Relaxed structures: P63/mmc Mo2GaC(0001) on P4bm Ba2TiSi2O8(110)

8 cells of Mo2GaC(0001) on 1 of Ba2TiSi2O8(110), with [1-100] along [001]; the film is strained by −0.9% and −2.3% in the plane and +2.1% along its normal. The learned potential PET-MAD placed the film on the substrate, for up to three pairs of terminations. DFT then relaxed up to 6 Å on each side of the interface, with the rest of the substrate held and the rest of the film rigid, and the same atoms of each slab alone.

The interface (12 Ba, 16 C, 16 Ga, 32 Mo, 48 O, 12 Si and 6 Ti atoms), relaxed in r2SCAN+rVV10:
142
Lattice="5.1564 0 0 0 12.0694 0 0 0 44.8" pbc="T T F"
O 1.214 6.59 6.923
Ti 2.772 6.101 7.327
O 2.907 4.425 7.824
O 2.868 1.659 8.217
Ba 0.213 9.157 8.216
Si 2.338 3.06 8.668
O 3.31 7.194 8.721
O 3.54 10.735 8.738
O 0.78 3.306 8.826
Ba 4.92 1.054 9.684
O 1.158 10.651 10.025
O 1.01 7.575 10.066
Si 2.758 10.568 10.12
O 3.107 3.345 10.165
Si 2.593 7.548 10.2
Ba 0.072 5.062 10.515
O 3.171 9.005 10.621
O 3.164 6.544 11.305
O 3.374 11.372 11.393
Si 2.618 3.03 11.715
O 1.032 2.993 11.774
O 3.32 1.706 12.332
Ba 0.12 9.406 12.254
O 3.302 4.273 12.528
O 1.063 0 13.157
Ti 2.764 0 13.157
O 1.063 6.035 13.157
Ti 2.764 6.035 13.157
O 3.326 7.75 13.94
O 3.326 10.354 13.94
Ba 5.144 3.017 14.084
Si 2.644 9.052 14.629
O 1.052 9.052 14.656
O 3.326 0.783 14.872
O 3.326 5.252 14.872
O 1.052 1.499 16.175
Si 2.644 1.472 16.175
O 3.251 3.017 16.175
O 1.052 4.535 16.175
Si 2.644 4.563 16.175
Ba 5.144 6.962 16.175
O 3.251 9.052 16.175
Ba 5.144 11.142 16.175
O 3.326 0.783 17.477
O 3.326 5.252 17.477
O 1.052 9.052 17.693
Si 2.644 9.052 17.72
Ba 5.144 3.017 18.265
O 3.326 7.75 18.409
O 3.326 10.354 18.409
O 1.063 0 19.192
Ti 2.764 0 19.192
O 1.063 6.035 19.192
Ti 2.764 6.035 19.192
O 3.204 1.788 19.983
Ba 0.089 9.279 20.026
O 3.192 4.343 20.158
O 0.926 2.994 20.834
Si 2.526 3.002 20.799
O 3.526 6.806 20.778
O 3.415 11.485 20.943
O 3.213 9.139 21.761
O 1.136 7.507 21.919
Si 2.715 7.602 21.899
Ba 5.141 5.12 22.094
O 1.162 10.741 22.226
Si 2.76 10.685 22.206
O 3.005 2.983 22.429
Ba 5.078 0.957 22.541
O 3.445 7.093 23.272
O 3.548 10.988 23.563
Ba 0.081 9.01 23.854
Si 2.677 2.975 24.08
O 1.107 2.977 24.445
O 3.481 1.694 24.631
O 3.4 4.392 24.578
O 0.885 6.13 24.648
Ti 2.658 6.183 24.681
Mo 3.44 1.453 26.691
Mo 0.879 2.991 26.667
Mo 3.429 4.538 26.752
Mo 0.817 6.066 26.75
Mo 3.418 10.499 26.784
Mo 0.856 11.961 26.798
Mo 3.379 7.527 26.877
Mo 0.856 9.046 26.913
C 1.709 1.487 27.835
C 4.3 2.958 27.827
C 1.677 4.492 27.856
C 4.269 12.054 27.887
C 4.257 6 27.971
C 1.677 7.481 28.018
C 4.277 9.06 28.015
C 1.728 10.555 28.003
Mo 2.562 0.016 29.136
Mo 5.147 1.492 29.089
Mo 2.564 2.982 29.071
Mo 5.133 4.463 29.089
Mo 2.546 5.969 29.175
Mo 5.127 7.501 29.196
Mo 2.552 9.039 29.204
Mo 5.126 10.581 29.171
Ga 3.412 1.482 31.256
Ga 0.834 2.991 31.256
Ga 3.412 4.499 31.256
Ga 0.834 6.008 31.256
Ga 3.412 7.517 31.256
Ga 0.834 9.025 31.256
Ga 3.412 10.534 31.256
Ga 0.834 12.043 31.256
Mo 5.137 1.484 33.379
Mo 2.559 2.992 33.379
Mo 5.137 4.501 33.379
Mo 2.559 6.01 33.379
Mo 5.137 7.518 33.379
Mo 2.559 9.027 33.379
Mo 5.137 10.536 33.379
Mo 2.559 12.044 33.379
C 1.708 1.486 34.595
C 4.286 2.994 34.595
C 1.708 4.503 34.595
C 4.286 6.011 34.595
C 1.708 7.52 34.595
C 4.286 9.029 34.595
C 1.708 10.537 34.595
C 4.286 12.046 34.595
Mo 3.431 1.487 35.79
Mo 0.852 2.996 35.79
Mo 3.431 4.504 35.79
Mo 0.852 6.013 35.79
Mo 3.431 7.522 35.79
Mo 0.852 9.03 35.79
Mo 3.431 10.539 35.79
Mo 0.852 12.048 35.79
Ga 5.14 1.49 37.906
Ga 2.561 2.999 37.906
Ga 5.14 4.508 37.906
Ga 2.561 6.016 37.906
Ga 5.14 7.525 37.906
Ga 2.561 9.034 37.906
Ga 5.14 10.542 37.906
Ga 2.561 12.051 37.906

The slab of P4bm Ba2TiSi2O8(110) alone (12 Ba, 48 O, 12 Si and 6 Ti atoms), relaxed in r2SCAN+rVV10:
78
Lattice="5.1564 0 0 0 12.0694 0 0 0 32" pbc="T T F"
O 1.214 6.59 6.769
Ti 2.772 6.101 7.173
O 2.907 4.425 7.67
O 2.868 1.659 8.064
Ba 0.213 9.157 8.062
Si 2.338 3.06 8.515
O 3.31 7.194 8.568
O 3.54 10.735 8.584
O 0.78 3.306 8.672
Ba 4.92 1.054 9.531
O 1.01 7.575 9.913
O 1.158 10.651 9.871
O 3.107 3.345 10.011
Si 2.593 7.548 10.047
Si 2.758 10.568 9.967
Ba 0.072 5.062 10.362
O 3.171 9.005 10.467
O 3.164 6.544 11.151
O 3.374 11.372 11.24
O 1.032 2.993 11.62
Si 2.618 3.03 11.562
Ba 0.12 9.406 12.101
O 3.32 1.706 12.179
O 3.302 4.273 12.375
O 1.063 0 13.004
Ti 2.764 0 13.004
O 1.063 6.035 13.004
Ti 2.764 6.035 13.004
O 3.326 7.75 13.787
O 3.326 10.354 13.787
Ba 5.144 3.017 13.931
O 1.052 9.052 14.503
Si 2.644 9.052 14.476
O 3.326 0.783 14.719
O 3.326 5.252 14.719
O 1.052 1.499 16.021
Si 2.644 1.472 16.021
O 3.251 3.017 16.021
O 1.052 4.535 16.021
Si 2.644 4.563 16.021
Ba 5.144 6.962 16.021
O 3.251 9.052 16.021
Ba 5.144 11.142 16.021
O 3.326 0.783 17.324
O 3.326 5.252 17.324
O 1.052 9.052 17.54
Si 2.644 9.052 17.567
Ba 5.144 3.017 18.112
O 3.326 7.75 18.256
O 3.326 10.354 18.256
O 1.063 0 19.039
Ti 2.764 0 19.039
O 1.063 6.035 19.039
Ti 2.764 6.035 19.039
O 3.313 4.276 19.683
O 3.318 1.709 19.872
Ba 0.1 9.38 19.933
O 1.029 2.994 20.441
Si 2.618 3.035 20.486
O 3.365 11.375 20.799
O 3.163 6.556 20.895
O 3.163 9.015 21.592
Ba 0.068 5.068 21.691
O 3.115 3.333 22.039
Si 2.585 7.556 21.997
O 1 7.582 22.144
Si 2.739 10.58 22.072
O 1.136 10.666 22.15
Ba 4.918 1.064 22.427
O 0.794 3.291 23.384
Si 2.356 3.05 23.539
O 3.304 7.191 23.475
O 3.514 10.768 23.455
O 2.909 1.661 24.008
Ba 0.19 9.204 23.977
O 2.914 4.431 24.382
Ti 2.762 6.11 24.869
O 1.224 6.625 25.309

The strained slab of P63/mmc Mo2GaC(0001) alone (16 C, 16 Ga and 32 Mo atoms), relaxed in r2SCAN+rVV10:
64
Lattice="5.1564 0 0 0 12.0694 0 0 0 25.6" pbc="T T F"
Mo 3.453 1.492 7.269
Mo 0.875 3.001 7.269
Mo 3.454 4.51 7.269
Mo 0.876 6.018 7.269
Mo 3.453 7.527 7.269
Mo 0.876 9.036 7.269
Mo 3.454 10.544 7.269
Mo 0.876 12.052 7.269
C 1.725 1.492 8.401
C 4.303 3.001 8.401
C 1.725 4.51 8.401
C 4.303 6.018 8.401
C 1.725 7.527 8.401
C 4.304 9.035 8.401
C 1.724 10.544 8.401
C 4.303 12.054 8.401
Mo 0.003 1.492 9.628
Mo 2.58 3.001 9.628
Mo 0.002 4.509 9.628
Mo 2.58 6.018 9.628
Mo 0.002 7.527 9.628
Mo 2.581 9.036 9.628
Mo 0.002 10.545 9.628
Mo 2.58 12.053 9.628
Ga 3.44 1.491 11.735
Ga 0.861 3 11.735
Ga 3.44 4.509 11.735
Ga 0.861 6.017 11.735
Ga 3.44 7.526 11.735
Ga 0.861 9.035 11.735
Ga 3.44 10.543 11.735
Ga 0.861 12.052 11.735
Mo 0.008 1.493 13.859
Mo 2.587 3.002 13.859
Mo 0.008 4.511 13.859
Mo 2.587 6.019 13.859
Mo 0.008 7.528 13.859
Mo 2.587 9.037 13.859
Mo 0.008 10.545 13.859
Mo 2.587 12.054 13.859
C 1.736 1.495 15.074
C 4.314 3.003 15.074
C 1.736 4.512 15.074
C 4.314 6.021 15.074
C 1.736 7.53 15.074
C 4.314 9.038 15.074
C 1.736 10.547 15.074
C 4.314 12.056 15.074
Mo 3.458 1.496 16.27
Mo 0.88 3.005 16.27
Mo 3.458 4.514 16.27
Mo 0.88 6.022 16.27
Mo 3.458 7.531 16.27
Mo 0.88 9.04 16.27
Mo 3.458 10.548 16.27
Mo 0.88 12.057 16.27
Ga 0.011 1.5 18.385
Ga 2.589 3.008 18.385
Ga 0.011 4.517 18.385
Ga 2.589 6.026 18.385
Ga 0.011 7.534 18.385
Ga 2.589 9.043 18.385
Ga 0.011 10.552 18.385
Ga 2.589 12.06 18.385

The interface (12 Ba, 16 C, 16 Ga, 32 Mo, 48 O, 12 Si and 6 Ti atoms), relaxed in r2SCAN+rVV10:
142
Lattice="5.1564 0 0 0 12.0694 0 0 0 44.8" pbc="T T F"
O 1.214 6.59 6.746
Ti 2.772 6.101 7.15
O 2.907 4.425 7.647
O 2.868 1.659 8.04
Ba 0.213 9.157 8.039
Si 2.338 3.06 8.491
O 3.31 7.194 8.544
O 0.78 3.306 8.649
O 3.54 10.735 8.561
Ba 4.92 1.054 9.507
O 1.158 10.651 9.848
O 1.01 7.575 9.889
Si 2.758 10.568 9.943
O 3.107 3.345 9.988
Si 2.593 7.548 10.024
Ba 0.072 5.062 10.338
O 3.171 9.005 10.444
O 3.164 6.544 11.127
O 3.374 11.372 11.216
Si 2.618 3.03 11.538
O 1.032 2.993 11.597
Ba 0.12 9.406 12.077
O 3.32 1.706 12.155
O 3.302 4.273 12.351
O 1.063 0 12.98
Ti 2.764 0 12.98
O 1.063 6.035 12.98
Ti 2.764 6.035 12.98
O 3.326 7.75 13.763
O 3.326 10.354 13.763
Ba 5.144 3.017 13.907
O 1.052 9.052 14.479
Si 2.644 9.052 14.452
O 3.326 0.783 14.695
O 3.326 5.252 14.695
O 1.052 1.499 15.998
Si 2.644 1.472 15.998
O 3.251 3.017 15.998
O 1.052 4.535 15.998
Si 2.644 4.563 15.998
Ba 5.144 6.962 15.998
O 3.251 9.052 15.998
Ba 5.144 11.142 15.998
O 3.326 0.783 17.3
O 3.326 5.252 17.3
O 1.052 9.052 17.516
Si 2.644 9.052 17.543
Ba 5.144 3.017 18.088
O 3.326 7.75 18.232
O 3.326 10.354 18.232
O 1.063 0 19.015
Ti 2.764 0 19.015
O 1.063 6.035 19.015
Ti 2.764 6.035 19.015
O 3.257 1.785 19.759
Ba 0.066 9.217 19.877
O 3.284 4.344 19.952
O 0.986 3.063 20.541
Si 2.58 3.007 20.569
O 3.357 6.785 20.739
O 3.392 11.472 20.712
O 3.174 9.175 21.6
Si 2.653 7.658 21.882
Ba 5.095 5.097 21.96
O 1.072 7.558 21.997
O 1.107 10.738 21.979
Si 2.706 10.73 21.987
Ba 5.1 1.016 22.084
O 3.059 2.809 22.182
O 3.409 7.355 23.319
O 3.449 11.169 23.323
O 0.79 3.021 23.608
Si 2.363 3.195 23.678
O 2.713 4.811 23.722
Ba 5.154 9.279 23.818
Ti 2.54 6.393 24.649
O 3.129 2.374 24.848
O 0.822 6.768 25.021
Ga 3.263 2.247 26.673
Ga 3.248 8.305 26.73
Ga 0.654 0.488 26.772
Ga 0.686 3.809 26.849
Ga 3.336 5.305 26.828
Ga 3.322 11.176 26.841
Ga 0.669 6.868 26.895
Ga 0.765 9.938 26.918
Mo 4.979 2.218 28.824
Mo 2.42 0.73 28.872
Mo 2.428 3.741 28.856
Mo 4.993 5.298 28.919
Mo 2.415 6.826 28.961
Mo 4.992 8.316 28.952
Mo 2.437 9.791 29.025
Mo 4.998 11.294 29.06
C 4.128 0.773 30.126
C 1.56 2.242 30.055
C 4.147 3.742 30.064
C 1.578 5.262 30.095
C 4.147 6.789 30.143
C 1.555 8.29 30.183
C 4.145 9.788 30.217
C 1.578 11.331 30.178
Mo 0.712 0.793 31.331
Mo 3.288 2.273 31.301
Mo 0.715 3.75 31.287
Mo 3.289 5.24 31.308
Mo 0.707 6.754 31.346
Mo 3.293 8.272 31.374
Mo 0.711 9.799 31.39
Mo 3.276 11.345 31.372
Ga 2.433 0.749 33.456
Ga 5.011 2.258 33.456
Ga 2.433 3.766 33.456
Ga 5.011 5.275 33.456
Ga 2.433 6.784 33.456
Ga 5.011 8.292 33.456
Ga 2.433 9.801 33.456
Ga 5.011 11.31 33.456
Mo 0.711 0.754 35.565
Mo 3.289 2.262 35.565
Mo 0.711 3.771 35.565
Mo 3.289 5.28 35.565
Mo 0.711 6.788 35.565
Mo 3.289 8.297 35.565
Mo 0.711 9.806 35.565
Mo 3.289 11.315 35.565
C 4.15 0.755 36.822
C 1.572 2.264 36.822
C 4.15 3.772 36.822
C 1.572 5.281 36.822
C 4.15 6.79 36.822
C 1.572 8.298 36.822
C 4.15 9.807 36.822
C 1.572 11.316 36.822
Mo 2.427 0.753 37.977
Mo 5.005 2.262 37.977
Mo 2.427 3.771 37.977
Mo 5.005 5.279 37.977
Mo 2.427 6.788 37.977
Mo 5.005 8.297 37.977
Mo 2.427 9.805 37.977
Mo 5.005 11.314 37.977

The strained slab of P63/mmc Mo2GaC(0001) alone (16 C, 16 Ga and 32 Mo atoms), relaxed in r2SCAN+rVV10:
64
Lattice="5.1564 0 0 0 12.0694 0 0 0 25.6" pbc="T T F"
Ga 0.693 0.812 7.178
Ga 3.271 2.321 7.178
Ga 0.693 3.83 7.178
Ga 3.271 5.339 7.178
Ga 0.693 6.847 7.178
Ga 3.271 8.356 7.178
Ga 0.693 9.865 7.178
Ga 3.271 11.373 7.178
Mo 2.428 0.811 9.349
Mo 5.006 2.32 9.349
Mo 2.428 3.828 9.348
Mo 5.006 5.337 9.349
Mo 2.428 6.846 9.348
Mo 5.006 8.354 9.348
Mo 2.428 9.863 9.348
Mo 5.006 11.372 9.349
C 4.15 0.811 10.546
C 1.572 2.32 10.546
C 4.15 3.828 10.546
C 1.572 5.337 10.546
C 4.15 6.846 10.546
C 1.572 8.354 10.546
C 4.15 9.863 10.546
C 1.572 11.372 10.546
Mo 0.715 0.811 11.75
Mo 3.293 2.32 11.75
Mo 0.715 3.828 11.75
Mo 3.293 5.337 11.75
Mo 0.715 6.846 11.75
Mo 3.293 8.354 11.75
Mo 0.715 9.863 11.75
Mo 3.293 11.372 11.75
Ga 2.444 0.809 13.864
Ga 5.023 2.318 13.864
Ga 2.444 3.827 13.864
Ga 5.023 5.335 13.864
Ga 2.444 6.844 13.864
Ga 5.023 8.353 13.864
Ga 2.444 9.861 13.864
Ga 5.023 11.37 13.864
Mo 0.723 0.814 15.973
Mo 3.301 2.323 15.973
Mo 0.723 3.832 15.973
Mo 3.301 5.34 15.973
Mo 0.723 6.849 15.973
Mo 3.301 8.357 15.973
Mo 0.723 9.866 15.973
Mo 3.301 11.375 15.973
C 4.161 0.815 17.23
C 1.583 2.324 17.23
C 4.161 3.833 17.23
C 1.583 5.341 17.23
C 4.161 6.85 17.23
C 1.583 8.359 17.23
C 4.161 9.867 17.23
C 1.583 11.376 17.23
Mo 2.438 0.814 18.385
Mo 5.016 2.322 18.385
Mo 2.438 3.831 18.385
Mo 5.016 5.34 18.385
Mo 2.438 6.848 18.385
Mo 5.016 8.357 18.385
Mo 2.438 9.866 18.385
Mo 5.016 11.374 18.385
